Relaxed structures: InZr on amorphous ZrO2

The learned potential PET-MAD made the oxide and the electrode by melting and quenching. DFT then relaxed the atoms toward forces of 0.1 eV/Å.

A periodic stack of oxide and electrode (In25O84Zr66), relaxed in r2SCAN:
175
Lattice="10.5 0 0 0 10.5 0 0 0 25.5144" pbc="T T T"
Zr 1.238 6.24 0.198
Zr 10.194 2.654 0.728
O 8.265 7.816 0.83
Zr 9.622 9.602 0.777
O 0.469 0.732 0.994
Zr 6.943 1.274 1.015
O 5.387 2.884 1.117
O 0.584 4.513 1.052
O 0.443 7.93 1.079
O 3.448 0.565 1.185
O 5.116 8.347 1.265
O 8.135 3.054 1.413
Zr 6.757 4.575 1.736
O 4.9 5.786 1.732
O 7.87 10.075 1.824
O 2.799 3.113 1.899
O 2.203 6.231 2.136
Zr 1.897 0.316 2.439
Zr 7.101 8.175 2.375
O 2.642 8.921 2.588
O 7.597 6.092 2.741
Zr 3.964 7.308 2.799
O 0.173 2.69 2.866
O 6.015 1.158 2.957
O 0.119 9.695 2.993
Zr 4.399 2.591 3.148
Zr 1.478 4.391 3.073
Zr 0.954 7.75 3.206
O 5.892 3.994 3.578
O 10.485 5.956 3.553
O 5.607 7.782 3.849
O 2.943 1.172 3.924
O 8.474 8.184 3.917
O 8.526 1.018 4.242
O 3.22 4.126 4.195
Zr 8.677 6.13 4.518
O 2.697 7.119 4.478
Zr 9.793 2.615 4.722
O 8.406 4.141 4.711
Zr 6.598 0.865 4.942
Zr 9.539 9.783 4.948
O 0.859 3.946 5.062
O 4.983 2.184 5.187
O 0.52 8.288 5.168
O 5.099 9.986 5.184
O 0.315 0.939 5.415
Zr 6.218 4.125 5.589
O 6.79 6.144 5.587
Zr 3.55 0.694 5.88
Zr 5.945 8.083 5.9
O 7.578 9.653 5.899
Zr 2.68 4.125 6.207
Zr 2.248 7.788 6.347
O 7.203 2.389 6.362
O 4.602 4.487 6.606
O 2.221 9.884 6.618
O 4.221 7.826 6.67
O 2.448 2.183 6.761
O 2.12 5.914 7.231
Zr 0.672 0.705 7.427
In 10.027 3.973 7.703
In 9.255 6.897 7.663
Zr 8.273 9.606 7.888
Zr 7.94 2.032 8.218
In 5.356 0.156 8.423
Zr 1.345 5.733 9.226
In 6.423 7.798 9.435
In 7.928 5.004 9.572
In 1.57 8.874 9.612
In 0.877 2.707 9.929
In 9.618 0.265 10.215
In 3.179 0.882 10.164
In 4.447 5.822 10.264
In 5.646 3.051 10.363
Zr 9.416 7.735 10.627
Zr 6.666 0.257 11.017
Zr 8.54 2.749 11.461
Zr 4.191 8.683 11.522
Zr 2.935 3.719 11.742
In 10.188 5.181 12.033
Zr 2.102 6.754 11.968
Zr 6.964 5.26 12.44
In 7.064 8.184 12.424
In 0.915 9.417 12.553
In 3.475 0.68 13.107
In 0.721 2.18 13.131
Zr 8.728 0.175 13.189
Zr 6.097 2.492 13.459
Zr 9.497 7.583 13.917
In 4.24 5.222 13.986
Zr 8.823 3.606 14.391
Zr 2.874 8.168 14.51
Zr 5.729 9.796 14.466
Zr 1.322 5.28 14.585
Zr 6.441 6.784 15.156
Zr 3.354 2.662 15.316
Zr 0.263 0.114 15.39
In 7.783 1.185 15.747
Zr 6.267 3.852 16.346
In 8.966 5.799 16.371
In 0.633 3.125 16.518
In 0.667 7.737 16.453
Zr 8.036 8.842 16.847
In 5.23 0.984 16.956
Zr 3.406 5.476 17.021
In 4.732 8.305 16.961
In 2.552 10.396 17.134
In 9.684 0.942 17.92
O 6.782 3.741 18.391
O 2.216 5.411 18.827
O 4.753 5.551 18.785
O 7.375 8.622 18.836
Zr 6.684 6.556 18.989
O 5.725 0.746 19.109
O 8.631 5.691 19.087
O 3.501 2.363 19.347
Zr 0.211 5.946 19.291
O 1.297 7.66 19.449
O 8.392 1.684 19.516
Zr 5.089 3.617 19.636
O 0.059 3.786 19.556
Zr 3.377 7.019 19.82
Zr 8.383 3.707 19.854
Zr 0.975 9.623 19.893
Zr 3.946 0.406 20.102
Zr 7.367 10.474 20.064
Zr 1.848 3.071 20.348
O 9.427 9.704 20.33
O 5.428 7.428 20.411
O 3.094 9.124 20.365
O 1.478 1.062 20.503
O 6.667 4.921 20.637
O 3.556 4.391 20.903
O 10.408 5.956 21.243
O 5.902 2.63 21.314
O 5.672 10.149 21.413
O 3.162 6.892 21.827
O 3.534 1.298 21.91
O 8.747 3.467 21.875
O 0.835 8.958 21.957
O 7.913 0.517 22.15
O 1.485 3.58 22.314
Zr 5.68 8.14 22.306
O 7.736 8.236 22.4
Zr 9.391 9.542 22.401
Zr 6.447 4.351 22.642
Zr 3.148 4.952 22.816
Zr 5.382 1.341 22.943
O 10.405 0.812 23.017
Zr 10.071 5.02 22.975
O 8.028 5.585 23.08
O 5.129 5.924 23.086
Zr 2.28 8.199 23.172
O 4.146 9.127 23.21
Zr 1.909 1.212 23.312
Zr 8.752 1.986 23.376
O 4.494 3.439 23.452
O 1.519 6.144 23.574
O 6.848 2.611 23.807
O 3.857 1.206 24.326
O 9.788 3.427 24.347
O 2.031 9.938 24.284
Zr 8.076 7.191 24.421
O 6.085 7.883 24.377
O 9.411 8.918 24.361
O 9.881 6.188 24.68
O 1.677 2.453 24.874
O 5.955 0.249 25.067
O 3.285 4.985 25.071
O 3.093 7.657 25.123
O 8.744 1.089 25.348
Zr 4.904 6.458 25.311
Zr 4.111 9.742 25.33
O 6.765 5.534 25.442
Zr 3.554 2.931 25.498

A periodic stack of oxide and electrode (In25O84Zr66), relaxed in r2SCAN:
175
Lattice="10.5 0 0 0 10.5 0 0 0 25.7385" pbc="T T T"
Zr 6.984 0.926 0.002
Zr 1.855 3.604 0.575
Zr 6.905 5.943 0.58
O 5.219 1.061 1.109
O 2.697 1.8 1.124
Zr 9.037 3.434 1.066
O 3.286 7.155 1.149
O 0.204 4.882 1.292
Zr 9.009 8.979 1.308
O 0.19 2.415 1.559
Zr 1.908 8.696 1.551
O 8.008 0.354 1.807
O 0.005 7.37 1.799
O 3.079 4.415 1.894
O 8.306 5.284 2.129
O 0.238 9.937 2.073
O 7.418 2.932 2.16
O 5.689 5.519 2.159
O 7.765 8.085 2.527
O 3.161 10.005 2.671
Zr 3.796 1.422 2.772
Zr 3.602 6.004 2.955
Zr 0.266 1.145 3.193
Zr 10.17 5.86 3.214
Zr 7.185 1.19 3.487
O 5.359 2.411 3.524
O 2.336 7.801 3.535
Zr 6.841 4.515 3.553
O 5.777 10.063 3.677
O 2.015 1.907 3.822
O 4.92 7.434 3.897
O 9.15 1.983 3.956
O 1.488 5.329 3.987
Zr 6.989 8.446 4.349
Zr 3.988 9.189 4.416
O 4.832 4.709 4.505
O 9.989 7.389 4.546
O 9.032 4.738 4.561
O 8.083 10.191 4.658
O 7.028 6.259 4.893
O 0.393 0.208 5.104
O 3.98 0.905 5.079
O 7.058 2.877 5.075
Zr 1.368 7.576 5.467
Zr 4.992 2.783 5.642
O 3.014 6.346 5.833
O 2.52 9.361 5.765
Zr 2.074 1.065 5.9
O 0.548 2.91 5.899
Zr 8.989 2.968 5.911
Zr 1.735 4.505 5.976
Zr 5.096 6.29 5.955
O 5.502 8.416 6.05
Zr 8.759 6.234 6.255
O 8.087 8.235 6.275
Zr 9.379 9.89 6.322
O 0.333 5.874 6.433
O 3.106 3.013 6.457
O 0.289 8.512 6.977
O 8.952 1.333 7.072
O 5.268 4.401 7.095
O 8.179 4.442 7.101
Zr 6.645 8.449 7.861
In 5.874 1.236 8.32
Zr 6.625 5.118 8.55
Zr 3.85 3.424 8.699
In 3.708 6.775 8.888
In 3.744 9.648 8.887
In 1.583 1.276 8.962
Zr 0.64 8.664 8.974
Zr 8.915 0.624 9.075
In 1.368 5.158 9.23
In 8.997 6.742 9.537
In 9.074 3.728 10.056
In 5.957 7.469 10.604
In 6.437 10.284 10.82
Zr 6.168 2.991 10.96
Zr 3.72 1.089 11.34
In 0.786 10.443 11.441
Zr 1.231 3.076 11.475
Zr 3.938 5.274 11.688
Zr 8.866 8.71 11.764
In 0.553 6.309 11.898
In 3.45 8.504 11.854
In 8.801 1.464 12.009
In 7.414 5.748 12.126
In 9.259 3.891 13.431
Zr 6.258 1.012 13.576
In 3.71 2.875 13.61
Zr 6.186 8.331 13.68
Zr 1.199 8.494 13.874
Zr 0.625 1.381 14.039
Zr 1.485 4.734 14.3
In 3.796 6.736 14.446
Zr 6.233 4.492 14.506
Zr 9.095 6.744 14.636
In 8.83 9.783 14.553
Zr 3.635 10.316 14.687
In 8.342 1.885 15.812
In 5.17 2.182 16.24
In 1.978 2.482 16.385
In 9.789 4.298 16.442
In 1.276 6.737 16.464
In 6.38 6.736 16.483
Zr 6.224 9.933 16.531
Zr 1.125 10.053 16.584
Zr 3.833 4.837 16.816
Zr 3.622 8.266 17.296
In 9.293 8.351 17.422
Zr 7.112 3.872 17.747
O 7.562 9.734 18.115
Zr 3.471 0.73 18.235
O 4.884 9.629 18.374
O 3.418 4.615 18.835
O 8.438 3.052 19.406
O 0.706 5.116 19.354
O 5.974 3.86 19.606
Zr 2.415 6.155 19.591
O 2.689 8.22 19.723
Zr 6.47 9.531 19.724
Zr 1.049 9.512 19.8
Zr 4.07 3.076 19.986
O 2.696 1.33 20.133
Zr 10.138 3.788 20.192
O 10.239 8.075 20.241
O 6.996 7.706 20.301
O 7.01 0.745 20.75
O 4.351 6.506 20.783
O 0.033 0.627 20.852
Zr 7.139 2.816 20.953
O 4.866 9.594 21.287
O 9.068 4.992 21.383
Zr 6.273 6.402 21.609
O 5.247 2.28 21.726
O 1.598 6.367 21.699
Zr 3.548 8.105 21.778
O 2.004 9.596 21.832
Zr 9.835 7.004 21.867
Zr 1.921 1.473 21.977
O 0.541 3.306 21.996
O 3.03 3.337 22.052
O 6.524 4.433 22.341
Zr 9.367 0.239 22.416
O 8.553 2.24 22.439
Zr 5.611 0.418 22.598
O 7.942 7.076 22.8
O 7.478 9.897 22.751
O 5.402 7.561 23.029
O 10.104 8.81 22.951
Zr 1.808 4.807 23.113
O 3.444 0.692 23.255
O 3.755 5.44 23.263
Zr 4.832 3.671 23.419
O 0.531 0.738 23.509
O 10.362 5.782 23.535
Zr 9.28 3.798 23.59
O 2.95 7.987 23.758
Zr 1.466 9.408 23.938
Zr 7.161 8.406 24.184
O 5.701 2.022 24.315
O 0.418 3.516 24.618
O 5.69 10.105 24.554
O 3.214 3.062 24.732
Zr 4.07 6.657 24.919
O 5.513 5.044 25.067
O 1.981 5.567 25.114
O 8.378 2.338 25.201
Zr 3.837 1.079 25.288
O 8.574 4.873 25.282
O 8.233 9.845 25.288
O 0.671 8.255 25.436
Zr 10.416 6.321 25.581
O 5.859 7.54 25.64
O 8.49 7.368 25.653
O 2.562 9.954 25.658

A periodic stack of oxide and electrode (In25O84Zr66), relaxed in r2SCAN:
175
Lattice="10.5 0 0 0 10.5 0 0 0 25.572" pbc="T T T"
O 2.925 2.6 0.022
Zr 4.023 4.482 0.117
Zr 7.681 9.901 0.064
Zr 7.465 2.439 0.34
O 5.947 5.579 0.258
O 9.347 3.685 0.393
O 1.883 8.747 0.429
O 0.886 1.252 0.818
O 9.778 9.356 0.846
O 3.09 6.11 0.913
O 6.138 0.711 1.067
O 8.609 0.993 1.248
O 3.479 0.387 1.367
Zr 6.072 7.296 1.354
O 8.443 5.998 1.625
O 0.587 6.595 1.567
O 1.252 3.804 1.683
O 4.67 8.641 1.667
O 7.328 8.871 1.999
O 7.238 3.482 2.095
Zr 9.456 7.745 2.124
Zr 2.577 2.154 2.172
O 3.989 3.917 2.225
Zr 2.62 9.103 2.302
Zr 10.143 0.473 2.451
Zr 9.298 4.163 2.574
Zr 2.09 5.495 2.718
Zr 5.599 10.325 2.926
O 1.732 0.468 3.13
O 5.984 6.454 3.135
O 0.437 8.912 3.119
O 10.055 2.395 3.34
O 4.286 1.652 3.411
Zr 5.698 3.159 3.381
O 2.685 7.383 3.415
O 0.193 5.163 3.792
O 6.678 1.383 3.928
O 3.955 9.729 3.896
O 8.794 7.511 4.116
O 9.224 10.424 4.158
O 8.275 4.527 4.319
O 2.15 2.705 4.397
O 6.551 9.393 4.574
O 2.816 5.293 4.662
Zr 6.685 7.382 4.684
Zr 2.842 0.638 4.972
O 5.557 3.836 5.236
Zr 9.581 5.991 5.319
Zr 0.139 9.245 5.264
Zr 0.218 2.663 5.412
Zr 7.72 0.382 5.451
Zr 2.925 7.227 5.482
O 0.65 7.23 5.625
O 2.208 9.207 5.595
O 0.795 0.781 5.717
O 8.625 2.182 5.813
O 4.971 7.345 5.751
Zr 3.468 3.846 6.007
O 7.447 6.115 6.192
Zr 7.526 3.85 6.293
O 3.578 1.756 6.466
O 9.731 4.376 6.543
O 8.959 9.44 6.492
O 1.566 3.472 6.862
O 3.563 5.773 7.074
Zr 5.65 6.244 7.55
Zr 2.51 2.059 8.29
In 6.413 0.93 8.376
Zr 0.124 4.312 8.515
Zr 8.559 9.415 8.513
In 0.549 7.415 8.626
In 5.135 3.422 8.923
Zr 2.909 5.512 9.073
In 2.14 9.794 9.138
In 10.247 1.419 9.3
In 5.119 8.518 9.268
In 8.191 6.609 9.556
Zr 7.972 3.596 9.795
Zr 5.498 5.725 10.85
Zr 4.592 0.463 11.059
In 2.822 3.216 11.072
Zr 8.087 0.84 11.226
In 10.119 8.944 11.165
In 0.704 5.831 11.259
Zr 2.881 8.039 11.412
Zr 7.117 8.823 11.562
Zr 1.627 0.513 12.015
Zr 10.182 2.968 11.965
Zr 6.493 3.207 12.227
Zr 8.385 5.451 12.572
Zr 3.154 5.435 13.233
In 5.302 7.452 13.225
In 6.296 0.409 13.699
In 3.955 2.376 13.699
Zr 0.654 7.753 13.664
Zr 9.406 0.005 13.915
Zr 3.331 9.569 14.037
In 0.449 4.76 14.306
In 7.98 7.937 14.422
In 1.146 1.977 14.723
Zr 8.511 2.822 14.667
Zr 6.05 4.987 14.686
In 4 7.089 15.799
In 8.829 5.607 16.049
In 1.149 9.62 15.992
In 3.5 1.045 16.399
In 6.064 2.614 16.415
In 6.883 10.308 16.45
Zr 3.38 4.218 16.537
Zr 1.239 6.593 16.559
In 9.514 1.016 17.04
Zr 9.283 8.527 17.169
In 0.462 3.476 17.33
In 6.595 7.295 17.272
O 1.516 6.671 18.52
O 3.841 4.63 18.576
O 2.365 10.07 19.013
O 6.789 3.841 19.103
O 4.497 8.139 19.058
O 9.91 8.569 19.24
Zr 4.37 10.193 19.268
O 4.722 1.696 19.415
Zr 3.405 6.604 19.352
Zr 0.636 10.393 19.762
Zr 4.919 3.542 19.908
O 9.759 5.132 19.901
Zr 0.336 6.844 20.171
O 6.232 9.79 20.326
O 1.395 1.768 20.401
Zr 7.872 4.624 20.44
Zr 7.992 8.762 20.373
O 7.114 6.625 20.519
Zr 0.464 3.516 20.653
O 2.084 7.755 20.785
O 1.585 5.21 20.924
O 4.251 5.793 21.085
O 9.078 10.453 21.053
O 3.806 10.305 21.346
O 9.146 3.038 21.464
O 9.514 7.539 21.54
O 3.866 3.123 21.672
O 6.285 4.306 21.653
O 1.255 10.191 21.758
O 6.815 1.47 22.067
Zr 5.93 6.632 22.135
Zr 2.53 1.352 22.203
O 7.233 8.607 22.363
Zr 5.66 10.101 22.357
O 4.644 8.207 22.517
Zr 2.569 8.648 22.504
Zr 8.788 1.214 22.593
O 1.5 3.179 22.622
Zr 2.814 4.849 22.578
Zr 5.776 2.995 23.155
O 4.511 1.323 23.255
O 7.589 6.181 23.263
O 2.602 6.773 23.403
Zr 9.025 7.822 23.444
O 4.574 4.719 23.69
O 0.706 8.351 23.775
O 2.525 10.49 23.947
O 0.009 1.546 23.951
O 9.139 9.817 23.955
O 7.451 3.729 24.215
O 7.633 1.143 24.385
O 5.752 9.829 24.494
O 1.933 4.732 24.644
O 9.912 6.276 24.598
Zr 0.606 10.165 24.838
Zr 8.039 5.461 25.143
Zr 0.815 3.041 25.224
Zr 1.409 6.823 25.173
Zr 4.486 0.766 25.271
O 5.408 2.716 25.298
O 7.697 7.787 25.292

A periodic stack of oxide and electrode (In25O84Zr66), relaxed in r2SCAN:
175
Lattice="10.5 0 0 0 10.5 0 0 0 25.6107" pbc="T T T"
O 5.92 3.984 0.061
Zr 7.561 5.319 0.135
O 7.981 0.124 0.316
Zr 6.565 1.961 0.334
O 8.476 3.185 0.282
Zr 3.775 9.669 0.357
Zr 3.978 5.975 0.564
O 10.291 1.442 1.107
O 8.159 7.387 1.195
O 0.348 3.954 1.42
O 3.463 7.827 1.385
O 10.304 9.204 1.372
O 2.461 0.07 1.497
O 4.856 1.702 1.52
O 3.109 4.42 1.817
O 0.291 6.718 1.834
O 5.51 9.29 1.852
O 7.886 4.733 2.154
O 5.319 6.215 2.213
O 7.356 1.859 2.309
Zr 9.127 2.961 2.316
Zr 0.78 0.242 2.546
Zr 3.683 2.655 2.802
Zr 1.236 5.188 2.82
Zr 9.338 7.872 2.869
Zr 6.463 0.159 3.13
Zr 4.436 7.888 3.241
O 8.195 9.619 3.293
O 1.982 1.72 3.528
Zr 6.586 5.329 3.551
O 9.909 1.51 3.679
O 2.757 6.563 3.721
O 10.132 4.099 3.838
O 5.071 3.837 3.861
O 0.186 9.308 4.067
O 4.831 1.245 4.181
O 7.94 6.786 4.155
O 0.082 6.607 4.351
O 3.095 9.07 4.41
O 2.249 4.085 4.451
O 5.699 9.153 4.482
O 5.276 6.541 4.863
O 7.343 1.09 4.959
O 7.483 4.093 5.018
Zr 0.683 2.655 5.053
Zr 1.553 7.867 5.127
Zr 9.045 10.492 5.134
Zr 5.982 2.629 5.372
Zr 3.617 5.297 5.396
Zr 9.233 5.431 5.549
Zr 4.309 10.263 5.727
O 10.417 1.107 6.142
Zr 6.699 7.741 6.124
O 8.176 9.032 6.136
O 2.538 6.597 6.338
O 4.559 3.753 6.441
O 10.485 4.102 6.426
O 5.131 1.313 6.791
O 7.936 6.254 6.784
O 5.145 8.93 7.008
In 1.739 0.528 7.425
In 0.154 7.8 7.87
Zr 3.915 2.461 8.065
In 1.124 4.214 8.411
In 4.783 5.645 8.608
Zr 4.91 8.614 9.017
In 9.459 0.022 9.061
In 7.476 6.944 9.249
In 6.645 0.51 9.504
In 8.984 3.187 9.914
In 2.468 6.94 9.93
Zr 1.818 9.691 10.001
In 6.088 3.522 10.249
Zr 1.099 1.946 10.746
Zr 3.091 4.21 10.668
Zr 10.102 7.404 10.838
Zr 4.152 1.325 11.25
Zr 7.141 8.524 11.749
Zr 5.025 6.026 11.753
Zr 7.896 5.377 11.978
In 9.672 10.166 11.986
In 0.299 4.628 12.131
In 4.213 8.896 12.108
In 7.247 1.389 12.248
Zr 1.982 6.99 12.987
Zr 1.812 10.325 13.111
Zr 2.498 2.971 13.504
Zr 5.71 3.566 13.517
Zr 9.432 7.497 13.908
Zr 9.813 2 13.989
Zr 4.79 0.836 14.229
Zr 6.321 7.122 14.36
In 7.609 10.046 14.596
In 3.821 5.487 14.761
In 8.326 4.548 14.854
In 0.677 5.026 15.043
In 3.6 8.78 15.133
In 1.826 0.934 15.768
In 1.071 7.987 16.122
In 4.061 2.652 16.505
In 6.053 4.878 16.589
Zr 7.513 2.069 16.677
Zr 9.705 10.316 16.761
In 7.712 8.012 16.885
Zr 5.577 10.094 17.072
Zr 0.006 2.978 17.153
In 2.427 5.08 17.471
Zr 4.542 7.289 17.456
Zr 9.325 5.722 17.7
O 7.144 2.087 18.805
O 10.07 10.068 18.84
O 0.45 2.468 19.113
O 5.592 10.322 19.118
O 7.755 5.637 19.254
Zr 7.861 0.235 19.396
O 2.692 0.946 19.46
O 10.417 6.238 19.477
O 4.995 7.343 19.476
Zr 0.422 8.192 19.492
O 4.962 4.118 19.749
Zr 7.004 3.804 19.762
O 2.342 4.595 19.881
O 2.306 8.695 19.857
Zr 0.305 4.235 20.169
Zr 6.996 7.154 20.227
Zr 3.898 9.978 20.238
Zr 0.722 0.75 20.333
Zr 3.38 2.768 20.265
O 7.787 8.94 20.383
Zr 3.947 5.811 20.498
O 9.211 1.176 20.728
O 8.83 3.965 21.061
O 10.344 9.016 21.256
O 1.557 2.469 21.39
O 4.213 1.262 21.5
O 5.742 6.184 21.636
O 6.517 3.138 21.667
O 7.033 0.342 21.825
O 8.338 7.001 21.925
O 1.841 0.02 21.967
O 3.71 4.131 22.038
O 0.567 5.076 22.086
O 3.185 6.889 22.115
O 4.463 9.15 22.067
Zr 8.268 2.091 22.353
Zr 8.545 9.194 22.352
Zr 9.144 5.341 22.79
Zr 5.397 0.4 23.128
Zr 2.251 8.812 23.058
Zr 2.434 1.773 23.232
O 9.17 0.369 23.334
Zr 5.181 7.325 23.304
Zr 5.477 3.834 23.357
Zr 2.181 5.465 23.374
O 0.953 7.178 23.44
O 9.491 3.269 23.459
O 6.66 8.808 23.487
O 7.268 4.972 23.687
O 6.815 1.982 23.89
O 4.363 2.227 23.909
O 3.263 0.004 24.046
O 4.28 5.464 24.131
O 1.817 3.615 24.177
O 0.831 1.35 24.433
O 3.719 8.098 24.459
O 9.057 8.543 24.519
O 1.169 9.177 24.827
O 9.531 5.672 24.852
Zr 0.079 3.108 25.167
O 5.582 10.432 25.173
Zr 9.991 10.428 25.19
O 6.052 6.931 25.258
O 2.024 6.07 25.426
Zr 0.275 7.365 25.448
Zr 7.184 8.805 25.578

A periodic stack of oxide and electrode (In25O84Zr66), relaxed in r2SCAN:
175
Lattice="10.5 0 0 0 10.5 0 0 0 25.7774" pbc="T T T"
Zr 1.866 2.898 0.26
Zr 1.841 8.311 0.258
Zr 9.39 0.611 0.354
Zr 7.172 3.244 0.62
Zr 9.529 5.966 0.713
O 3.076 4.383 0.828
O 0.497 9.796 0.948
O 3.343 6.861 1.146
O 5.58 9.971 1.098
O 3.023 1.476 1.233
O 0.695 6.963 1.217
O 0.55 4.371 1.306
O 0.386 1.833 1.427
O 6.02 7.406 1.434
O 2.953 9.363 1.534
O 5.738 2.084 1.657
O 8.282 9.671 1.658
O 8.425 4.557 1.789
O 5.72 4.709 1.758
O 8.3 1.821 1.885
Zr 2.044 5.584 2.24
Zr 1.716 0.388 2.34
O 8.792 7.044 2.31
Zr 4.436 8.236 2.437
Zr 6.832 0.402 2.534
Zr 9.918 3.173 2.846
Zr 7.015 6.174 2.867
Zr 5.203 3.502 3.416
O 3.285 4.635 3.532
Zr 9.089 8.725 3.464
O 2.541 7.212 3.658
O 5.482 9.545 3.658
O 3.778 2.097 3.799
O 1.183 2.171 3.783
O 0.155 4.831 3.82
O 5.165 6.827 3.798
O 0.294 10.009 3.809
O 2.787 10.175 4.007
O 8.002 10.272 4.148
O 6.186 1.685 4.203
O 6.887 4.604 4.193
O 7.548 7.617 4.394
O 9.13 2.261 4.573
O 10.468 7.666 4.754
Zr 4.452 0.498 4.896
Zr 1.793 8.7 5.098
Zr 2.664 3.136 5.221
Zr 3.704 6.143 5.242
Zr 0.15 1.074 5.275
O 4.648 4.118 5.454
Zr 0.107 5.849 5.618
Zr 5.981 8.291 5.556
O 3.889 8.428 5.603
Zr 7.529 1.184 5.771
O 2.033 4.973 5.821
O 6.01 10.332 6.132
O 3.528 1.509 6.344
Zr 6.769 4.779 6.322
O 5.494 6.444 6.345
O 1.147 2.378 6.436
O 9.199 0.241 6.476
O 8.72 5.631 6.472
O 1.234 10.136 6.536
O 7.086 2.876 6.654
Zr 2.174 1.237 7.971
Zr 10.102 9.63 8.027
In 1.394 7.099 8.08
In 9.447 3.248 8.46
Zr 9.088 6.33 8.543
In 7.195 8.593 8.652
In 4.407 3.347 8.91
In 4.697 9.902 9.255
In 6.494 5.299 9.425
In 8.041 0.941 9.532
Zr 1.613 4.303 9.52
In 3.588 6.963 9.86
In 1.803 9.468 10.138
Zr 0.378 1.447 10.43
In 6.35 2.781 11.139
Zr 3.44 1.52 11.154
In 9.56 4.366 11.199
Zr 0.739 6.873 11.204
Zr 9.056 9.205 11.237
Zr 6.149 7.518 11.388
In 6.237 10.442 11.727
Zr 4.273 4.906 11.792
Zr 1.452 3.206 12.596
Zr 3.674 8.827 12.56
Zr 8.794 1.741 12.666
In 8.568 6.699 12.732
Zr 0.832 10.413 13.041
In 6.957 4.386 13.586
In 2.32 6.278 13.562
Zr 7.377 9.139 14.06
In 3.232 0.912 14.271
Zr 6.159 1.57 14.253
Zr 10.234 4.905 14.315
Zr 3.9 3.809 14.523
Zr 5.174 6.731 14.476
Zr 10.409 8.058 14.74
In 9.262 0.54 15.293
In 2.782 8.52 15.509
Zr 1.052 2.396 15.679
In 8.047 6.506 15.833
In 8.64 3.335 16.155
In 5.319 9.547 16.163
In 2.019 5.166 16.372
In 5.915 4.398 16.641
In 4.036 1.937 17.02
In 8.701 9.065 17.212
Zr 1.194 10.377 17.17
Zr 6.935 1.218 17.28
Zr 0.936 7.452 17.859
O 1.86 0.453 19.03
O 2.453 7.586 19.235
Zr 1.657 2.52 19.28
O 10.114 6.913 19.311
O 7.027 1.241 19.371
O 1.644 4.674 19.6
Zr 6.618 9.433 19.736
O 4.645 10.186 19.745
O 10.231 2.842 19.817
O 6.527 7.499 19.806
O 8.285 4.514 19.887
O 4.755 5.287 19.95
Zr 2.821 9.394 20.223
Zr 8.278 2.485 20.406
Zr 10.239 5.059 20.353
Zr 6.633 5.64 20.499
Zr 3.046 5.997 20.524
O 3.204 2.381 20.616
Zr 5.115 1.566 20.702
O 8.366 9.383 20.789
Zr 9.906 8.134 21.047
O 0.914 9.471 21.007
O 6.445 3.191 21.099
O 6.297 0.08 21.635
O 0.915 6.621 21.57
O 3.659 7.723 21.579
O 8.72 6.505 21.696
O 3.08 10.179 22.148
O 8.771 1.518 22.152
O 10.452 4.277 22.154
O 2.732 4.824 22.195
O 1.127 1.824 22.315
O 6.233 5.638 22.459
O 4.744 2.194 22.608
Zr 2.834 2.861 22.773
Zr 7.898 10.034 22.805
O 9.832 9.152 22.946
Zr 1.056 10.402 22.909
O 8.112 3.974 23.181
Zr 6.058 3.668 23.276
Zr 1.178 5.659 23.332
O 7.146 8.242 23.391
Zr 3.796 8.562 23.43
Zr 9.806 2.797 23.479
Zr 7.934 6.214 23.588
O 1.262 3.703 24.24
O 4.315 4.375 24.189
O 2.338 7.022 24.325
O 10.497 0.945 24.436
O 9.919 5.791 24.44
O 2.166 9.488 24.399
O 5.018 9.95 24.394
O 3.054 1.868 24.601
O 5.023 7.382 24.751
O 6.11 2.257 24.896
O 7.87 10.329 24.888
O 6.697 4.904 25.093
O 8.89 2.656 25.366
O 8.099 7.149 25.499
Zr 6.631 8.647 25.481
Zr 4.659 1.03 25.635
Zr 4.703 5.574 25.719
